Relaxed point defects in NiSi64 (R-3m)

Each is one defect in a periodic cell, named by the atoms that it adds and removes. Nearby atoms may have rearranged, and its site needn't be the most stable one. Unless it was free, the lattice is the bulk crystal's, which may come from another functional.

One interstitial Au atom (AuNiSi64, charge +3), relaxed in r2SCAN:
66
Lattice="-7.7048 4.4484 6.3027 -7.7048 -4.4484 -6.3027 0 -8.8968 6.3027" pbc="T T T"
Si -7.707 -6.694 -3.543
Si -9.804 -3.399 -3.446
Si -5.604 -3.41 -3.442
Si -7.702 -4.504 -2.71
Si -7.699 -10.992 -0.569
Si -13.461 -1.161 -0.463
Si -1.951 -1.16 -0.463
Si -9.655 -7.76 -0.407
Si -5.758 -7.759 -0.406
Si -7.704 -4.427 -0.373
Si -9.649 -1.113 -0.392
Si -5.765 -1.115 -0.394
Si -11.578 -4.476 -0.336
Si -3.829 -4.476 -0.336
Ni -7.707 -13.181 -0.076
Si -7.707 -8.812 0.39
Si -9.624 -5.552 0.406
Si -5.785 -5.552 0.407
Si -11.554 -2.251 0.426
Si -3.858 -2.251 0.425
Si -7.707 -2.21 0.396
Au -7.699 -11.342 1.907
Si -11.58 -8.893 2.729
Si -3.836 -8.896 2.729
Si -13.484 -5.558 2.731
Si -1.924 -5.56 2.733
Si -7.706 -2.231 2.744
Si -9.627 1.091 2.733
Si -5.777 1.09 2.733
Si -7.71 -8.871 2.779
Si -9.63 -5.574 2.751
Si -5.779 -5.572 2.752
Si -11.56 -2.263 2.77
Si -3.852 -2.262 2.768
Si -11.571 -6.68 3.515
Si -3.839 -6.682 3.513
Si -9.618 -3.36 3.539
Si -5.793 -3.357 3.54
Si -7.703 -0.008 3.509
Si -9.687 -9.996 3.562
Si -5.73 -10.002 3.559
Si -7.704 -6.646 3.572
Si -13.49 -3.358 3.553
Si -1.923 -3.359 3.552
Si -11.439 -0.096 3.64
Si -3.963 -0.095 3.64
Si -7.703 -6.68 5.912
Si -11.551 -6.616 5.857
Si -3.86 -6.616 5.855
Si -9.622 -3.337 5.889
Si -5.79 -3.337 5.89
Si -7.705 -0.004 5.858
Si -9.651 -7.799 6.69
Si -5.758 -7.802 6.691
Si -7.707 -4.457 6.671
Si -11.551 -4.421 6.689
Si -3.862 -4.421 6.689
Si -9.6 -1.125 6.701
Si -5.809 -1.124 6.698
Si -7.706 2.193 6.724
Si -13.295 -7.895 6.778
Si -2.115 -7.893 6.777
Si -7.706 -4.5 9.018
Si -7.704 -2.271 9.731
Si -9.639 -5.588 9.8
Si -5.774 -5.589 9.801

One interstitial Au atom (AuNiSi64, charge +1), loosely relaxed in r2SCAN:
66
Lattice="-7.7048 4.4484 6.3027 -7.7048 -4.4484 -6.3027 0 -8.8968 6.3027" pbc="T T T"
Si -7.73 -6.644 -3.544
Si -9.671 -3.359 -3.499
Si -5.798 -3.359 -3.537
Si -7.724 -4.435 -2.739
Au -8.475 -9.46 -1.628
Si -5.755 -7.751 -0.355
Si -11.556 -4.426 -0.387
Si -7.677 -4.416 -0.383
Si -3.859 -4.427 -0.399
Si -13.462 -1.177 -0.358
Si -9.634 -1.105 -0.359
Si -5.771 -1.103 -0.38
Si -1.926 -1.113 -0.37
Si -9.696 -7.662 -0.307
Si -7.675 -11.173 -0.134
Si -9.614 -5.458 0.432
Si -5.765 -5.529 0.421
Si -11.539 -2.228 0.439
Si -7.699 -2.2 0.418
Si -3.86 -2.216 0.411
Si -7.667 -8.756 0.584
Si -2.017 -5.634 2.633
Si -13.463 -5.586 2.721
Si -11.566 -8.902 2.775
Si -3.89 -8.921 2.77
Si -9.64 -5.558 2.781
Si -5.808 -5.575 2.776
Si -11.602 -2.252 2.795
Si -7.743 -2.232 2.776
Si -3.96 -2.206 2.761
Si -9.669 1.071 2.768
Si -5.799 1.094 2.759
Si -7.741 -8.911 2.895
Si -3.893 -6.7 3.55
Si -2.011 -3.22 3.5
Si -7.724 -0.002 3.547
Si -9.675 -10.032 3.592
Si -5.795 -10.037 3.569
Si -11.556 -6.679 3.554
Si -7.727 -6.667 3.583
Si -13.536 -3.366 3.57
Si -5.836 -3.355 3.574
Si -9.663 -3.342 3.572
Si -11.594 -0.024 3.556
Si -3.888 -0.001 3.573
Si -11.514 -6.652 5.91
Si -7.685 -6.673 5.929
Si -3.831 -6.65 5.915
Si -9.632 -3.34 5.924
Si -5.785 -3.326 5.929
Si -7.685 0.003 5.898
Si -9.627 -1.093 6.621
Si -13.378 -7.808 6.722
Si -9.612 -7.772 6.716
Si -5.754 -7.769 6.703
Si -7.7 -4.451 6.693
Si -11.551 -4.439 6.722
Si -3.868 -4.428 6.726
Si -5.756 -1.095 6.686
Si -7.709 2.216 6.71
Si -1.957 -7.802 6.766
Si -7.755 -4.657 9.023
Si -7.658 -2.386 9.636
Si -9.704 -5.618 9.875
Si -5.746 -5.6 9.867
Ni -7.042 -4.017 11.15

One interstitial Au atom (AuNiSi64, charge -1), loosely relaxed in r2SCAN:
66
Lattice="-7.7048 4.4484 6.3027 -7.7048 -4.4484 -6.3027 0 -8.8968 6.3027" pbc="T T T"
Ni -7.688 -4.453 -6.216
Si -7.572 -4.382 -4.008
Si -7.671 -6.835 -3.594
Si -9.706 -3.272 -3.598
Si -5.614 -3.284 -3.553
Au -8.678 -5.101 -2.072
Si -13.44 -1.145 -0.451
Si -7.698 -11.092 -0.443
Si -5.798 -7.798 -0.367
Si -3.853 -4.454 -0.353
Si -9.644 -1.134 -0.363
Si -5.78 -1.138 -0.364
Si -1.965 -1.143 -0.44
Si -9.652 -7.803 -0.329
Si -11.564 -4.473 -0.319
Si -7.761 -4.49 -0.014
Si -7.716 -8.913 0.437
Si -5.769 -5.58 0.447
Si -11.568 -2.234 0.441
Si -7.715 -2.215 0.439
Si -3.847 -2.226 0.44
Si -9.687 -5.61 0.589
Si -3.861 -8.911 2.74
Si -11.555 -8.927 2.751
Si -7.705 -8.919 2.795
Si -13.491 -5.574 2.754
Si -5.776 -5.575 2.782
Si -1.941 -5.567 2.759
Si -11.556 -2.235 2.801
Si -7.704 -2.24 2.782
Si -3.849 -2.228 2.806
Si -9.612 1.09 2.75
Si -5.773 1.081 2.767
Si -9.686 -5.617 2.895
Si -3.863 -6.688 3.519
Si -7.698 -0.021 3.533
Si -9.638 -10.006 3.584
Si -5.768 -10.002 3.584
Si -11.606 -6.718 3.563
Si -7.704 -6.689 3.594
Si -13.467 -3.371 3.589
Si -9.632 -3.356 3.584
Si -1.928 -3.354 3.611
Si -5.78 -3.347 3.58
Si -11.503 -0.011 3.603
Si -3.851 0.005 3.617
Si -11.55 -6.69 5.873
Si -3.887 -6.693 5.851
Si -5.787 -3.35 5.941
Si -9.642 -3.341 5.938
Si -7.716 -0.027 5.865
Si -7.695 -6.695 5.951
Si -13.418 -7.758 6.711
Si -9.637 -7.797 6.696
Si -5.771 -7.811 6.713
Si -1.978 -7.751 6.674
Si -11.573 -4.466 6.691
Si -7.716 -4.455 6.728
Si -3.864 -4.485 6.709
Si -9.636 -1.11 6.716
Si -5.801 -1.115 6.712
Si -7.702 2.156 6.672
Si -7.709 -4.459 9.094
Si -9.659 -5.581 9.832
Si -5.756 -5.587 9.828
Si -7.714 -2.202 9.827

One interstitial Au atom (AuNiSi64, charge -3), loosely relaxed in r2SCAN:
66
Lattice="-7.7048 4.4484 6.3027 -7.7048 -4.4484 -6.3027 0 -8.8968 6.3027" pbc="T T T"
Ni -7.708 -4.452 -6.179
Si -7.549 -4.397 -3.947
Si -7.609 -6.84 -3.607
Si -9.734 -3.325 -3.565
Si -5.608 -3.267 -3.558
Au -8.772 -5.232 -2.101
Si -7.689 -11.098 -0.441
Si -5.792 -7.801 -0.369
Si -9.639 -1.155 -0.373
Si -1.957 -1.151 -0.431
Si -13.449 -1.136 -0.434
Si -5.78 -1.132 -0.354
Si -9.662 -7.798 -0.314
Si -11.559 -4.475 -0.337
Si -3.849 -4.456 -0.347
Si -7.706 -4.49 -0.136
Si -7.727 -8.912 0.433
Si -11.578 -2.234 0.44
Si -7.701 -2.238 0.427
Si -3.863 -2.224 0.444
Si -9.657 -5.574 0.537
Si -5.758 -5.574 0.465
Si -11.552 -8.949 2.75
Si -3.845 -8.896 2.743
Si -7.717 -8.927 2.789
Si -13.476 -5.59 2.758
Si -5.775 -5.593 2.802
Si -1.927 -5.511 2.773
Si -11.552 -2.237 2.8
Si -7.714 -2.246 2.769
Si -3.908 -2.232 2.797
Si -9.635 1.088 2.761
Si -5.808 1.072 2.76
Si -9.673 -5.603 2.859
Si -11.578 -6.727 3.549
Si -3.843 -6.671 3.536
Si -7.732 -0.024 3.528
Si -9.638 -10.036 3.575
Si -5.762 -9.977 3.588
Si -7.708 -6.694 3.594
Si -13.43 -3.385 3.583
Si -5.808 -3.352 3.561
Si -9.632 -3.34 3.592
Si -1.949 -3.26 3.63
Si -11.515 -0.011 3.606
Si -3.885 -0.007 3.609
Si -11.537 -6.692 5.863
Si -7.696 -6.688 5.945
Si -3.874 -6.694 5.863
Si -5.788 -3.351 5.933
Si -9.644 -3.327 5.949
Si -7.718 -0.026 5.858
Si -9.631 -7.805 6.702
Si -5.775 -7.799 6.707
Si -13.417 -7.744 6.707
Si -1.974 -7.75 6.709
Si -11.565 -4.467 6.694
Si -3.86 -4.484 6.716
Si -7.72 -4.446 6.734
Si -9.624 -1.089 6.721
Si -5.795 -1.102 6.716
Si -7.682 2.153 6.676
Si -7.71 -4.449 9.099
Si -9.654 -5.577 9.84
Si -5.763 -5.584 9.842
Si -7.709 -2.187 9.831

One interstitial Au atom (AuNiSi64, charge -2, atomic moments summing to 0.2 μB), loosely relaxed in r2SCAN:
66
Lattice="-7.7048 4.4484 6.3027 -7.7048 -4.4484 -6.3027 0 -8.8968 6.3027" pbc="T T T"
Ni -7.696 -4.455 -6.2
Si -7.558 -4.39 -3.983
Si -7.643 -6.833 -3.595
Si -9.729 -3.291 -3.586
Si -5.61 -3.276 -3.556
Au -8.745 -5.139 -2.097
Si -7.693 -11.095 -0.442
Si -5.794 -7.8 -0.367
Si -3.851 -4.455 -0.351
Si -13.444 -1.142 -0.443
Si -9.639 -1.147 -0.367
Si -5.78 -1.137 -0.357
Si -1.96 -1.149 -0.436
Si -9.655 -7.8 -0.32
Si -11.562 -4.474 -0.327
Si -7.737 -4.495 -0.08
Si -7.72 -8.913 0.436
Si -11.572 -2.234 0.441
Si -7.707 -2.231 0.435
Si -3.853 -2.225 0.444
Si -5.764 -5.577 0.455
Si -9.672 -5.593 0.566
Si -3.852 -8.906 2.742
Si -11.553 -8.935 2.75
Si -7.71 -8.924 2.794
Si -13.486 -5.581 2.754
Si -5.777 -5.584 2.792
Si -1.935 -5.539 2.766
Si -11.555 -2.237 2.801
Si -7.707 -2.244 2.778
Si -3.873 -2.228 2.805
Si -9.625 1.088 2.756
Si -5.793 1.075 2.764
Si -9.68 -5.61 2.879
Si -3.854 -6.681 3.525
Si -7.718 -0.022 3.53
Si -9.639 -10.018 3.581
Si -5.764 -9.991 3.587
Si -11.594 -6.72 3.557
Si -7.707 -6.692 3.594
Si -13.45 -3.378 3.587
Si -9.632 -3.348 3.589
Si -5.791 -3.35 3.571
Si -1.932 -3.307 3.622
Si -11.51 -0.012 3.604
Si -3.87 0.001 3.615
Si -11.543 -6.692 5.868
Si -7.695 -6.692 5.948
Si -3.881 -6.694 5.855
Si -5.786 -3.352 5.937
Si -9.64 -3.334 5.945
Si -7.719 -0.026 5.861
Si -13.418 -7.751 6.708
Si -9.633 -7.803 6.699
Si -5.772 -7.806 6.711
Si -1.974 -7.753 6.687
Si -11.567 -4.467 6.692
Si -7.716 -4.452 6.733
Si -3.86 -4.485 6.711
Si -9.63 -1.099 6.718
Si -5.8 -1.109 6.712
Si -7.691 2.154 6.677
Si -7.707 -4.454 9.099
Si -9.654 -5.58 9.836
Si -5.757 -5.588 9.834
Si -7.713 -2.193 9.829

One interstitial Au atom (AuNiSi64, atomic moments summing to 0.2 μB), relaxed in r2SCAN:
66
Lattice="-7.7048 4.4484 6.3027 -7.7048 -4.4484 -6.3027 0 -8.8968 6.3027" pbc="T T T"
Si -7.746 -6.668 -3.541
Si -9.671 -3.363 -3.504
Si -5.801 -3.364 -3.532
Si -7.727 -4.448 -2.742
Au -8.313 -9.377 -1.654
Si -5.755 -7.758 -0.351
Si -11.549 -4.424 -0.391
Si -7.687 -4.433 -0.383
Si -3.857 -4.43 -0.393
Si -13.474 -1.166 -0.359
Si -9.64 -1.107 -0.361
Si -5.777 -1.1 -0.378
Si -1.928 -1.11 -0.373
Si -9.696 -7.69 -0.328
Si -7.685 -11.161 -0.123
Si -9.622 -5.486 0.429
Si -5.762 -5.533 0.419
Si -11.548 -2.221 0.435
Si -7.705 -2.206 0.417
Si -3.865 -2.209 0.402
Si -7.661 -8.762 0.601
Si -13.454 -5.586 2.704
Si -2.014 -5.611 2.659
Si -11.565 -8.912 2.778
Si -3.889 -8.924 2.777
Si -9.641 -5.562 2.777
Si -5.802 -5.575 2.772
Si -11.607 -2.263 2.791
Si -7.745 -2.235 2.778
Si -3.961 -2.206 2.75
Si -9.674 1.067 2.768
Si -5.803 1.1 2.764
Si -7.741 -8.916 2.913
Si -11.556 -6.684 3.549
Si -3.887 -6.696 3.549
Si -2.025 -3.25 3.504
Si -7.728 -0.001 3.55
Si -9.674 -10.039 3.598
Si -5.796 -10.04 3.579
Si -7.724 -6.661 3.585
Si -13.548 -3.376 3.577
Si -5.838 -3.353 3.57
Si -9.663 -3.343 3.571
Si -11.597 -0.029 3.562
Si -3.89 0.002 3.571
Si -11.523 -6.656 5.912
Si -7.69 -6.668 5.93
Si -3.835 -6.653 5.917
Si -9.632 -3.337 5.921
Si -5.781 -3.326 5.921
Si -7.693 0.001 5.905
Si -9.635 -1.097 6.643
Si -13.395 -7.803 6.731
Si -9.615 -7.774 6.716
Si -5.762 -7.766 6.71
Si -11.548 -4.436 6.728
Si -7.698 -4.442 6.682
Si -3.867 -4.428 6.73
Si -5.748 -1.092 6.675
Si -7.713 2.22 6.717
Si -1.955 -7.801 6.766
Si -7.762 -4.655 9.014
Si -7.659 -2.369 9.622
Si -9.706 -5.622 9.877
Si -5.752 -5.592 9.872
Ni -7.036 -3.986 11.122

One interstitial Au atom (AuNiSi64, charge +2, atomic moments summing to 0.5 μB), loosely relaxed in r2SCAN:
66
Lattice="-7.7048 4.4484 6.3027 -7.7048 -4.4484 -6.3027 0 -8.8968 6.3027" pbc="T T T"
Si -7.679 -6.704 -3.516
Si -5.79 -3.317 -3.529
Si -9.738 -3.483 -3.364
Si -7.699 -4.49 -2.728
Si -7.348 -10.978 -0.614
Si -1.877 -1.266 -0.482
Si -9.614 -7.752 -0.396
Si -5.649 -7.742 -0.404
Si -7.674 -4.465 -0.373
Si -3.844 -4.439 -0.393
Si -13.453 -1.111 -0.425
Si -5.746 -1.111 -0.376
Si -11.575 -4.445 -0.339
Si -9.589 -1.142 -0.341
Ni -7.778 -13.194 0.181
Si -7.616 -8.732 0.363
Si -9.627 -5.535 0.397
Si -5.745 -5.546 0.414
Si -11.553 -2.221 0.429
Si -7.66 -2.248 0.419
Si -3.835 -2.235 0.426
Au -8.611 -10.766 1.411
Si -13.473 -5.564 2.74
Si -9.644 -5.529 2.748
Si -1.95 -5.541 2.739
Si -9.646 1.084 2.74
Si -5.821 1.12 2.745
Si -11.557 -8.896 2.763
Si -3.825 -8.912 2.755
Si -7.643 -8.823 2.822
Si -5.759 -5.571 2.765
Si -11.547 -2.211 2.777
Si -7.674 -2.239 2.774
Si -3.838 -2.237 2.78
Si -11.555 -6.673 3.524
Si -3.842 -6.695 3.537
Si -7.727 -0.009 3.535
Si -9.663 -9.981 3.621
Si -5.745 -9.995 3.575
Si -7.723 -6.6 3.558
Si -13.455 -3.353 3.551
Si -5.756 -3.356 3.562
Si -9.62 -3.318 3.555
Si -1.914 -3.336 3.56
Si -3.997 -0.052 3.63
Si -11.576 0.011 3.559
Si -11.462 -6.66 5.868
Si -7.701 -6.662 5.904
Si -3.882 -6.688 5.889
Si -5.729 -3.357 5.914
Si -9.585 -3.326 5.911
Si -7.685 -0.023 5.888
Si -13.339 -7.781 6.714
Si -9.595 -7.807 6.695
Si -5.807 -7.785 6.691
Si -11.491 -4.458 6.706
Si -3.805 -4.47 6.71
Si -7.67 -4.446 6.686
Si -9.629 -1.096 6.689
Si -5.777 -1.136 6.704
Si -7.651 2.179 6.74
Si -2.287 -8.114 6.832
Si -7.688 -4.469 9.032
Si -7.729 -2.229 9.73
Si -9.613 -5.589 9.791
Si -5.774 -5.563 9.836
